Relaxed structures from a DFT study of rock-salt MgO with 2 Be for Mg in 16 formula units; one quasi-random cell, (111) film at +1% biaxial strain

They can include metastable forms, forms that only their symmetry keeps from distorting, and reference structures, such as a clean host or a free molecule. Many lattices were held, and may come from another functional. Learned potentials proposed many of the starting structures, and made any amorphous part.

A crystal, started in the rock salt structure (2 Be, 14 Mg and 16 O atoms), loosely relaxed in PBEsol while clamped as a (111) film:
32
Lattice="4.1906 4.091 4.2074 4.2193 4.2078 -4.2451 -4.2292 4.2872 -4.2498" pbc="T T T"
Mg -0.088 6.435 -6.43
O 2.085 8.389 -4.478
O -2.096 4.399 -4.322
Mg 2.075 6.288 -4.257
O 4.122 6.308 -4.294
O -0.198 6.297 -4.243
Be -1.789 5.894 -3.83
O -2.11 6.355 -2.323
O 4.104 4.187 -2.172
Mg 4.22 6.236 -2.237
O 2.034 6.342 -2.205
O 4.189 8.404 -2.215
Mg 2.078 8.457 -2.209
O -2.125 2.307 -2.136
O -0.17 4.185 -2.134
Mg 2.079 4.165 -2.132
Mg -0.018 6.348 -2.134
Be -1.771 3.857 -1.792
Mg 6.298 6.225 -0.157
Mg 4.116 4.166 -0.115
O 2.066 4.327 -0.062
O -0.036 6.332 -0.094
O 4.186 6.269 -0.116
Mg 2.075 6.356 -0.067
Mg 4.192 8.298 -0.12
O 6.243 8.341 -0.132
Mg 0.018 0.058 0.008
Mg 0.062 4.159 -0.019
O 6.278 6.202 1.878
O 4.194 4.144 2.023
Mg 2.088 4.162 1.984
Mg 4.274 6.179 2.084

A crystal, started in the rock salt structure (2 Be, 14 Mg and 16 O atoms), relaxed in PBEsol while clamped as a (111) film:
32
Lattice="4.1991 4.1456 4.1486 4.2221 4.2259 -4.2647 -4.232 4.269 -4.2302" pbc="T T T"
O 0.108 8.454 -6.359
O 2.021 6.546 -6.347
Be 1.703 8.112 -6.024
O 2.014 8.426 -4.46
O -2.091 4.396 -4.264
O 4.14 6.347 -4.29
O -0.197 6.314 -4.216
Mg 2.113 6.321 -4.247
Be -1.773 5.89 -3.786
O 2.094 10.541 -2.381
O -2.103 6.369 -2.29
O 0.092 4.242 -2.154
Mg 4.24 6.343 -2.241
O 2.105 6.388 -2.198
O 4.207 8.443 -2.24
Mg 2.086 8.503 -2.211
Mg 4.092 10.489 -2.246
Mg 0.075 2.191 -2.09
Mg 2.12 4.19 -2.114
Mg 0.021 6.314 -2.122
Mg 6.322 6.288 -0.182
O 6.32 8.416 -0.165
Mg 0.053 4.188 -0.101
O 2.107 4.377 -0.05
O 4.204 6.328 -0.124
O -0.025 6.366 -0.091
Mg 2.094 6.408 -0.064
Mg 4.235 8.362 -0.076
Mg 0.036 0.071 -0.021
Mg 4.106 4.217 -0.016
Mg 2.093 4.201 1.984
O 4.21 4.215 2.029

A crystal, started in the rock salt structure (2 Be, 14 Mg and 16 O atoms), relaxed in r2SCAN+rVV10 while clamped as a (111) film:
32
Lattice="4.1783 4.1243 4.1269 4.2024 4.2056 -4.2439 -4.2111 4.2477 -4.2094" pbc="T T T"
O 2.011 6.51 -6.316
O 0.105 8.412 -6.328
Be 1.685 8.06 -5.983
O 2.003 8.384 -4.435
O 4.116 6.317 -4.27
O -2.079 4.375 -4.248
O -0.186 6.283 -4.196
Mg 2.101 6.287 -4.224
Be -1.757 5.853 -3.76
O 2.083 10.49 -2.372
Mg 4.22 6.314 -2.233
O 2.096 6.356 -2.186
O 4.186 8.401 -2.231
Mg 2.076 8.461 -2.204
Mg 4.07 10.435 -2.239
Mg 0.075 2.182 -2.081
O 0.094 4.223 -2.145
Mg 2.111 4.17 -2.105
Mg 0.024 6.286 -2.111
Mg 6.292 6.258 -0.184
O 6.291 8.373 -0.165
Mg 0.053 4.168 -0.103
O 2.096 4.356 -0.052
O -0.025 6.334 -0.091
O 4.184 6.297 -0.125
Mg 2.084 6.377 -0.067
Mg 4.217 8.319 -0.08
Mg 0.036 0.072 -0.023
Mg 4.084 4.199 -0.016
O 2.12 2.095 1.93
Mg 2.082 4.182 1.973
O 4.19 4.194 2.017
